Relaxed structures from a DFT study of interstitial Cu at the perfect screw dislocation in Ge (Fd-3m)

They can include metastable forms and reference structures, such as a clean host or a free molecule. Learned potentials proposed many of the starting structures, and made any amorphous part.

The defect in the dipole's cell (CuGe576, net moment 1 μB), relaxed in r2SCAN:
577
Lattice="21.2816 -19.7002 2.0054 20.7081 19.7002 -2.014 0 0 16.0607" pbc="T T T"
Ge 30.174 10.251 -1.003
Ge 27.841 9.477 -0.775
Ge 13.868 6.906 -0.665
Ge 13.872 9.366 -0.734
Ge 25.526 6.194 -0.563
Ge 16.19 10.207 -0.586
Ge 23.178 10.285 -0.568
Ge 16.189 12.667 -0.551
Ge 25.489 13.591 -0.608
Ge 18.556 6.137 -0.492
Ge 20.87 6.982 -0.481
Ge 20.86 9.442 -0.525
Ge 23.17 12.747 -0.515
Ge 18.504 13.507 -0.472
Ge 18.588 3.68 -0.346
Ge 18.479 15.966 -0.334
Ge 20.784 16.823 -0.311
Ge 14.191 -0.475 0.047
Ge 16.449 0.378 -0.036
Ge 40.808 0.405 0.01
Ge 30.073 0.58 0.003
Ge 20.716 19.279 -0.049
Ge 5.84 0.472 0.087
Ge 25.76 -3.659 0.404
Ge 14.117 -2.939 0.372
Ge 5.716 2.921 0.374
Ge 36.056 3.616 0.41
Ge 28.082 -2.812 0.544
Ge 33.734 2.744 0.553
Ge 8.049 3.671 0.628
Ge 11.827 -6.296 0.747
Ge 11.838 -3.876 0.667
Ge 8.048 6.151 0.729
Ge 30.463 -6.958 0.858
Ge 31.354 6.967 0.879
Ge 10.361 9.424 1.001
Ge 31.36 9.429 0.952
Ge 9.474 -6.988 1.084
Ge 10.362 6.955 1.085
Ge 32.769 -6.128 1.207
Ge 29.002 6.264 1.211
Ge 12.696 10.206 1.221
Ge 32.769 -3.626 1.277
Ge 28.993 3.837 1.281
Ge 26.678 10.292 1.282
Ge 26.676 12.759 1.346
Ge 7.066 -2.775 1.439
Ge 12.755 2.798 1.401
Ge 15.054 6.104 1.389
Ge 17.365 9.4 1.437
Ge 24.352 9.471 1.421
Ge 15.013 13.489 1.442
Ge 15.073 3.643 1.545
Ge 22.043 6.168 1.534
Ge 17.373 6.941 1.488
Ge 24.359 7.011 1.455
Ge 19.682 10.242 1.481
Ge 19.673 12.701 1.527
Ge 21.985 13.546 1.518
Ge 4.752 -3.641 1.563
Ge 35.114 -2.922 1.584
Cu 31.7 -0.173 1.563
Ge 26.709 2.922 1.587
Ge 10.756 -0.568 1.673
Ge 19.762 2.856 1.697
Ge 22.068 3.708 1.672
Ge 21.953 16.003 1.664
Ge 35.003 -0.473 1.924
Ge 26.655 0.462 1.938
Ge 17.541 -0.455 2.033
Ge 24.391 -0.397 1.997
Ge 2.291 0.439 1.991
Ge 12.973 0.369 1.962
Ge 19.842 0.402 1.978
Ge 37.325 0.386 2.01
Ge 6.976 -0.341 2.116
Ge 20.038 -16.84 2.279
Ge 22.345 -15.984 2.299
Ge 22.24 -3.699 2.3
Ge 17.597 -2.912 2.275
Ge 24.547 -2.845 2.343
Ge 22.322 -13.525 2.434
Ge 19.956 -7.002 2.437
Ge 22.271 -6.158 2.446
Ge 15.289 -3.756 2.381
Ge 37.258 2.832 2.364
Ge 4.545 3.741 2.388
Ge 17.653 -12.769 2.48
Ge 24.637 -12.684 2.509
Ge 17.647 -10.307 2.528
Ge 24.637 -10.222 2.541
Ge 19.965 -9.463 2.483
Ge 15.302 -6.213 2.522
Ge 15.33 -13.613 2.574
Ge 26.96 -6.915 2.614
Ge 10.627 -2.894 2.613
Ge 12.986 -9.498 2.736
Ge 26.954 -9.375 2.68
Ge 12.989 -7.047 2.741
Ge 29.321 -3.632 2.679
Ge 32.541 3.642 2.677
Ge 29.299 -6.111 2.804
Ge 9.202 3.006 2.761
Ge 32.541 6.112 2.813
Ge 9.105 0.596 3.047
Ge 30.177 10.264 3.018
Ge 33.979 -7.035 3.21
Ge 8.301 -6.13 3.163
Ge 30.056 0.587 3.159
Ge 30.19 3.005 3.22
Ge 11.551 6.114 3.163
Ge 8.317 -3.655 3.283
Ge 31.623 -2.811 3.33
Ge 11.554 3.643 3.311
Ge 27.844 7.021 3.277
Ge 13.868 9.396 3.279
Ge 27.845 9.481 3.267
Ge 13.875 6.931 3.351
Ge 16.192 10.214 3.426
Ge 23.174 10.278 3.444
Ge 25.485 13.578 3.395
Ge 18.548 6.129 3.52
Ge 25.523 6.202 3.461
Ge 20.864 6.975 3.53
Ge 20.856 9.435 3.487
Ge 16.185 12.673 3.459
Ge 23.167 12.738 3.496
Ge 18.5 13.515 3.542
Ge 36.284 -3.752 3.589
Ge 3.548 -2.837 3.632
Ge 16.265 2.817 3.613
Ge 25.539 3.744 3.589
Ge 38.593 -2.911 3.696
Ge 23.235 2.893 3.703
Ge 18.577 3.669 3.665
Ge 18.477 15.974 3.683
Ge 20.782 16.826 3.709
Ge 27.925 -0.373 3.931
Ge 38.547 -0.454 3.958
Ge 3.382 -0.393 3.986
Ge 21.002 -0.423 4.016
Ge 16.31 0.37 3.986
Ge 23.283 0.438 3.985
Ge 40.845 0.404 4.002
Ge 20.707 19.28 3.995
Ge 13.991 -0.49 4.097
Ge 33.976 0.385 4.064
Ge 5.639 0.458 4.066
Ge 23.521 -16.808 4.278
Ge 18.864 -16.024 4.323
Ge 18.765 -3.733 4.3
Ge 21.07 -2.878 4.274
Ge 18.79 -6.191 4.438
Ge 25.738 -3.653 4.42
Ge 14.114 -2.939 4.386
Ge 5.713 2.921 4.39
Ge 36.072 3.65 4.438
Ge 18.835 -13.565 4.465
Ge 25.809 -13.502 4.519
Ge 21.151 -12.721 4.452
Ge 21.141 -10.261 4.493
Ge 23.46 -9.42 4.533
Ge 16.476 -7.031 4.517
Ge 23.45 -6.959 4.48
Ge 28.057 -2.806 4.542
Ge 31.76 -0.538 4.459
Ge 14.163 -12.789 4.63
Ge 16.479 -9.491 4.552
Ge 25.77 -6.117 4.576
Ge 11.781 -3.688 4.643
Ge 33.753 2.813 4.588
Ge 28.13 -12.686 4.691
Ge 14.164 -10.333 4.694
Ge 28.132 -10.228 4.703
Ge 11.783 -6.168 4.748
Ge 7.992 3.858 4.683
Ge 8.002 6.278 4.759
Ge 30.471 -6.981 4.879
Ge 31.354 6.953 4.888
Ge 30.461 -9.444 4.956
Ge 10.366 9.427 5.016
Ge 31.357 9.419 4.964
Ge 9.468 -6.969 5.11
Ge 10.357 6.966 5.093
Ge 32.824 -6.283 5.206
Ge 29.032 6.168 5.241
Ge 32.842 -3.856 5.265
Ge 29.03 3.695 5.336
Ge 12.699 10.201 5.262
Ge 26.66 10.315 5.296
Ge 7.076 -2.816 5.421
Ge 12.765 2.759 5.448
Ge 15.051 6.091 5.402
Ge 17.364 9.398 5.45
Ge 24.345 9.473 5.438
Ge 26.659 12.771 5.366
Ge 22.034 6.172 5.549
Ge 17.371 6.935 5.503
Ge 24.348 7.014 5.472
Ge 19.683 10.241 5.495
Ge 19.675 12.702 5.539
Ge 15.021 13.481 5.464
Ge 21.992 13.549 5.53
Ge 4.757 -3.661 5.565
Ge 35.12 -2.932 5.604
Ge 26.705 2.92 5.604
Ge 15.081 3.623 5.564
Ge 9.072 0.55 5.689
Ge 19.753 2.858 5.709
Ge 22.059 3.713 5.686
Ge 21.962 16.01 5.677
Ge 26.782 0.469 5.922
Ge 17.535 -0.457 5.999
Ge 35.197 -0.473 5.967
Ge 6.856 -0.388 5.982
Ge 24.478 -0.392 6.012
Ge 19.818 0.402 5.967
Ge 37.453 0.378 6.028
Ge 12.855 0.325 6.126
Ge 2.296 0.437 6.059
Ge 20.047 -16.843 6.29
Ge 22.353 -15.994 6.31
Ge 22.243 -3.692 6.319
Ge 17.588 -2.912 6.281
Ge 22.328 -13.535 6.447
Ge 15.284 -3.761 6.4
Ge 24.553 -2.839 6.369
Ge 37.281 2.822 6.371
Ge 4.542 3.738 6.4
Ge 17.66 -12.754 6.498
Ge 24.643 -12.693 6.524
Ge 17.652 -10.295 6.546
Ge 19.969 -9.454 6.501
Ge 19.959 -6.996 6.457
Ge 15.301 -6.219 6.529
Ge 22.274 -6.152 6.464
Ge 15.342 -13.591 6.601
Ge 24.633 -10.235 6.556
Ge 26.949 -6.957 6.623
Ge 9.201 2.873 6.629
Ge 12.979 -9.497 6.72
Ge 26.959 -9.422 6.689
Ge 12.98 -7.037 6.705
Ge 29.269 -3.677 6.673
Ge 32.511 3.637 6.717
Ge 29.275 -6.146 6.814
Ge 10.629 -3.021 6.777
Ge 32.525 6.112 6.833
Ge 30.173 10.254 7.028
Ge 10.726 -0.612 7.062
Ge 31.762 -0.65 7.073
Ge 8.28 -6.127 7.188
Ge 31.629 -3.065 7.212
Ge 11.529 6.108 7.172
Ge 33.987 -7.047 7.27
Ge 8.278 -3.657 7.332
Ge 30.19 2.884 7.347
Ge 11.512 3.635 7.295
Ge 27.83 7.038 7.251
Ge 13.874 9.359 7.294
Ge 27.837 9.487 7.257
Ge 13.868 6.902 7.363
Ge 16.191 10.203 7.442
Ge 25.488 13.592 7.422
Ge 18.555 6.138 7.539
Ge 25.52 6.198 7.468
Ge 20.869 6.983 7.55
Ge 20.858 9.443 7.506
Ge 23.176 10.287 7.462
Ge 16.19 12.662 7.476
Ge 23.168 12.748 7.516
Ge 36.292 -3.762 7.601
Ge 3.567 -2.84 7.639
Ge 16.282 2.827 7.641
Ge 25.532 3.741 7.607
Ge 18.504 13.506 7.558
Ge 38.594 -2.913 7.721
Ge 23.225 2.892 7.712
Ge 18.588 3.68 7.685
Ge 18.48 15.965 7.7
Ge 20.784 16.822 7.722
Ge 33.882 0.317 7.941
Ge 38.553 -0.46 8.013
Ge 3.519 -0.393 8.014
Ge 20.968 -0.423 8.013
Ge 27.834 -0.396 8.022
Ge 16.448 0.38 7.995
Ge 23.262 0.436 7.964
Ge 40.828 0.405 8.039
Ge 20.712 19.276 7.991
Ge 14.191 -0.474 8.078
Ge 5.838 0.471 8.119
Ge 23.517 -16.806 8.304
Ge 18.876 -16.02 8.335
Ge 18.755 -3.728 8.313
Ge 21.06 -2.877 8.287
Ge 30.041 0.567 8.285
Ge 25.745 -3.669 8.433
Ge 14.117 -2.938 8.402
Ge 5.713 2.919 8.405
Ge 36.075 3.624 8.439
Ge 18.842 -13.563 8.476
Ge 25.81 -13.504 8.544
Ge 21.156 -12.721 8.463
Ge 21.144 -10.263 8.506
Ge 23.461 -9.423 8.547
Ge 16.466 -7.031 8.534
Ge 23.45 -6.964 8.495
Ge 18.781 -6.187 8.453
Ge 14.15 -12.775 8.649
Ge 16.474 -9.49 8.57
Ge 25.769 -6.13 8.586
Ge 28.062 -2.824 8.574
Ge 33.76 2.759 8.567
Ge 14.147 -10.306 8.708
Ge 11.838 -3.876 8.697
Ge 8.047 3.668 8.659
Ge 28.124 -12.67 8.759
Ge 28.126 -10.218 8.75
Ge 11.828 -6.295 8.777
Ge 8.046 6.147 8.76
Ge 30.465 -6.984 8.892
Ge 31.352 6.97 8.91
Ge 30.463 -9.448 8.974
Ge 10.36 9.415 9.035
Ge 31.36 9.432 8.983
Ge 9.474 -6.985 9.115
Ge 10.361 6.948 9.117
Ge 32.795 -6.22 9.233
Ge 28.997 6.279 9.238
Ge 32.808 -3.762 9.309
Ge 28.989 3.858 9.306
Ge 12.7 10.179 9.26
Ge 26.675 10.298 9.314
Ge 12.754 2.799 9.432
Ge 15.051 6.109 9.424
Ge 26.674 12.764 9.377
Ge 7.065 -2.775 9.47
Ge 17.372 6.942 9.519
Ge 24.356 7.014 9.486
Ge 17.364 9.401 9.468
Ge 24.35 9.474 9.453
Ge 19.681 10.243 9.513
Ge 15.016 13.473 9.474
Ge 21.984 13.546 9.55
Ge 4.75 -3.641 9.594
Ge 35.119 -2.949 9.614
Ge 26.71 2.919 9.611
Ge 15.072 3.646 9.578
Ge 22.041 6.17 9.566
Ge 19.67 12.701 9.56
Ge 10.756 -0.567 9.704
Ge 19.761 2.857 9.73
Ge 22.066 3.71 9.705
Ge 21.951 16.003 9.697
Ge 35.039 -0.499 9.946
Ge 26.632 0.456 9.944
Ge 24.374 -0.399 10.022
Ge 2.287 0.437 10.027
Ge 12.973 0.37 9.993
Ge 19.835 0.403 10.015
Ge 37.339 0.37 10.028
Ge 17.537 -0.453 10.068
Ge 6.975 -0.341 10.148
Ge 20.044 -16.84 10.309
Ge 22.348 -15.985 10.33
Ge 22.235 -3.701 10.33
Ge 17.595 -2.911 10.307
Ge 15.288 -3.756 10.413
Ge 24.54 -2.845 10.372
Ge 37.262 2.82 10.392
Ge 4.543 3.739 10.42
Ge 22.322 -13.527 10.464
Ge 17.658 -12.765 10.509
Ge 24.636 -12.688 10.539
Ge 19.967 -9.462 10.513
Ge 19.955 -7.002 10.467
Ge 22.269 -6.158 10.476
Ge 15.338 -13.607 10.603
Ge 17.649 -10.304 10.559
Ge 24.633 -10.228 10.572
Ge 26.953 -6.93 10.641
Ge 15.302 -6.213 10.553
Ge 10.627 -2.893 10.643
Ge 26.949 -9.386 10.71
Ge 29.307 -3.666 10.697
Ge 32.553 3.643 10.695
Ge 12.986 -9.497 10.767
Ge 12.989 -7.046 10.772
Ge 29.289 -6.136 10.83
Ge 9.201 3.006 10.793
Ge 32.548 6.112 10.837
Ge 30.088 0.598 10.88
Ge 30.177 10.267 11.048
Ge 9.104 0.596 11.079
Ge 8.3 -6.129 11.194
Ge 30.203 3.001 11.221
Ge 11.55 6.114 11.197
Ge 33.989 -7.072 11.255
Ge 8.317 -3.654 11.314
Ge 31.64 -2.951 11.29
Ge 11.553 3.643 11.343
Ge 27.842 7.03 11.305
Ge 13.866 9.398 11.326
Ge 27.844 9.487 11.297
Ge 13.873 6.932 11.392
Ge 25.485 13.578 11.427
Ge 25.524 6.202 11.489
Ge 20.855 9.435 11.519
Ge 16.192 10.211 11.461
Ge 23.173 10.278 11.476
Ge 16.184 12.67 11.496
Ge 23.166 12.738 11.528
Ge 36.284 -3.77 11.622
Ge 16.264 2.818 11.645
Ge 25.543 3.743 11.614
Ge 18.547 6.131 11.553
Ge 20.863 6.976 11.562
Ge 18.498 13.515 11.576
Ge 38.588 -2.915 11.73
Ge 3.546 -2.838 11.665
Ge 23.238 2.893 11.734
Ge 18.577 3.671 11.697
Ge 18.471 15.975 11.718
Ge 20.777 16.826 11.742
Ge 27.983 -0.338 11.888
Ge 38.519 -0.459 12.002
Ge 3.38 -0.394 12.021
Ge 16.308 0.372 12.02
Ge 23.289 0.439 12.018
Ge 40.825 0.398 12.042
Ge 20.697 19.279 12.03
Ge 31.766 -0.629 12.106
Ge 13.989 -0.49 12.129
Ge 21.006 -0.422 12.051
Ge 33.981 0.352 12.058
Ge 5.638 0.459 12.1
Ge 23.52 -16.809 12.311
Ge 18.766 -3.732 12.331
Ge 21.072 -2.877 12.306
Ge 18.865 -16.028 12.353
Ge 25.75 -3.641 12.44
Ge 14.114 -2.938 12.417
Ge 5.713 2.922 12.422
Ge 18.836 -13.568 12.495
Ge 21.151 -12.721 12.483
Ge 21.142 -10.26 12.523
Ge 16.477 -7.03 12.548
Ge 23.455 -6.955 12.509
Ge 18.791 -6.19 12.469
Ge 28.068 -2.776 12.548
Ge 36.068 3.638 12.464
Ge 25.807 -13.505 12.55
Ge 16.481 -9.489 12.583
Ge 23.461 -9.418 12.563
Ge 25.775 -6.11 12.602
Ge 33.752 2.787 12.602
Ge 14.168 -12.787 12.659
Ge 28.128 -12.69 12.723
Ge 14.166 -10.331 12.724
Ge 28.128 -10.233 12.734
Ge 11.781 -3.687 12.674
Ge 7.992 3.86 12.715
Ge 11.783 -6.167 12.779
Ge 8.002 6.28 12.791
Ge 30.461 -6.989 12.91
Ge 31.361 6.953 12.914
Ge 30.456 -9.449 12.987
Ge 31.359 9.419 12.992
Ge 9.468 -6.967 13.141
Ge 10.357 6.97 13.126
Ge 10.364 9.432 13.05
Ge 32.818 -6.305 13.236
Ge 32.823 -3.888 13.288
Ge 29.039 3.696 13.334
Ge 29.04 6.168 13.257
Ge 12.691 10.22 13.306
Ge 26.661 10.313 13.329
Ge 15.051 6.09 13.438
Ge 26.659 12.769 13.397
Ge 7.076 -2.816 13.451
Ge 12.765 2.759 13.48
Ge 17.371 6.936 13.536
Ge 24.351 7.011 13.502
Ge 17.365 9.398 13.484
Ge 24.346 9.471 13.468
Ge 19.684 10.241 13.527
Ge 15.016 13.483 13.499
Ge 4.757 -3.662 13.597
Ge 35.097 -2.955 13.626
Ge 26.716 2.922 13.627
Ge 15.081 3.623 13.598
Ge 22.036 6.171 13.579
Ge 19.676 12.702 13.571
Ge 21.992 13.549 13.561
Ge 9.072 0.55 13.72
Ge 19.756 2.858 13.74
Ge 22.062 3.712 13.716
Ge 21.962 16.01 13.707
Ge 26.841 0.473 13.922
Ge 17.539 -0.457 14.03
Ge 35.107 -0.505 14.04
Ge 6.857 -0.388 14.012
Ge 24.519 -0.389 14.029
Ge 19.823 0.403 14.001
Ge 2.289 0.437 14.092
Ge 37.385 0.359 14.071
Ge 12.853 0.325 14.158
Ge 20.041 -16.847 14.324
Ge 22.348 -15.996 14.342
Ge 22.253 -3.688 14.348
Ge 17.589 -2.912 14.312
Ge 15.284 -3.761 14.43
Ge 24.568 -2.836 14.395
Ge 37.262 2.809 14.404
Ge 4.542 3.741 14.432
Ge 22.326 -13.536 14.479
Ge 17.659 -12.758 14.527
Ge 19.97 -9.454 14.532
Ge 19.963 -6.994 14.487
Ge 22.279 -6.149 14.493
Ge 15.341 -13.599 14.629
Ge 24.641 -12.693 14.555
Ge 17.652 -10.297 14.576
Ge 24.633 -10.234 14.586
Ge 26.949 -6.952 14.649
Ge 15.302 -6.218 14.559
Ge 26.958 -9.418 14.718
Ge 12.98 -7.035 14.735
Ge 29.264 -3.658 14.681
Ge 31.658 -0.594 14.671
Ge 9.203 2.874 14.66
Ge 32.535 3.645 14.738
Ge 12.981 -9.495 14.75
Ge 29.27 -6.129 14.839
Ge 10.628 -3.021 14.807
Ge 32.534 6.118 14.861
Ge 10.725 -0.612 15.093
Ge 8.28 -6.127 15.219
Ge 31.608 -2.983 15.18
Ge 11.53 6.11 15.203
Ge 33.972 -7.018 15.319
Ge 11.513 3.636 15.325
Ge 27.84 7.025 15.279
Ge 8.278 -3.658 15.362
Ge 30.21 2.936 15.352
Ge 36.278 -3.761 15.631
Ge 25.54 3.736 15.634
Ge 3.567 -2.84 15.669
Ge 16.284 2.823 15.67
Ge 23.232 2.891 15.74
Ge 38.582 -2.91 15.755
Ge 38.525 -0.456 16.047
Ge 3.522 -0.392 16.042
Ge 20.989 -0.422 16.04
Ge 33.672 0.289 16.022
Ge 23.293 0.434 15.987
Ge 27.853 -0.381 16.075
Ge 23.515 -16.805 16.336
Ge 18.76 -3.726 16.342
Ge 21.068 -2.876 16.316
Ge 18.861 -16.029 16.367
Ge 18.836 -13.569 16.507
Ge 21.151 -12.723 16.494
Ge 21.144 -10.263 16.537
Ge 23.455 -6.959 16.526
Ge 18.784 -6.186 16.482
Ge 25.812 -13.5 16.575
Ge 16.476 -9.488 16.599
Ge 23.461 -9.42 16.578
Ge 16.469 -7.029 16.564
Ge 25.776 -6.122 16.617
Ge 14.155 -12.771 16.677
Ge 14.15 -10.304 16.737
Ge 28.125 -12.662 16.79
Ge 28.128 -10.207 16.78
Ge 30.465 -9.429 17.004
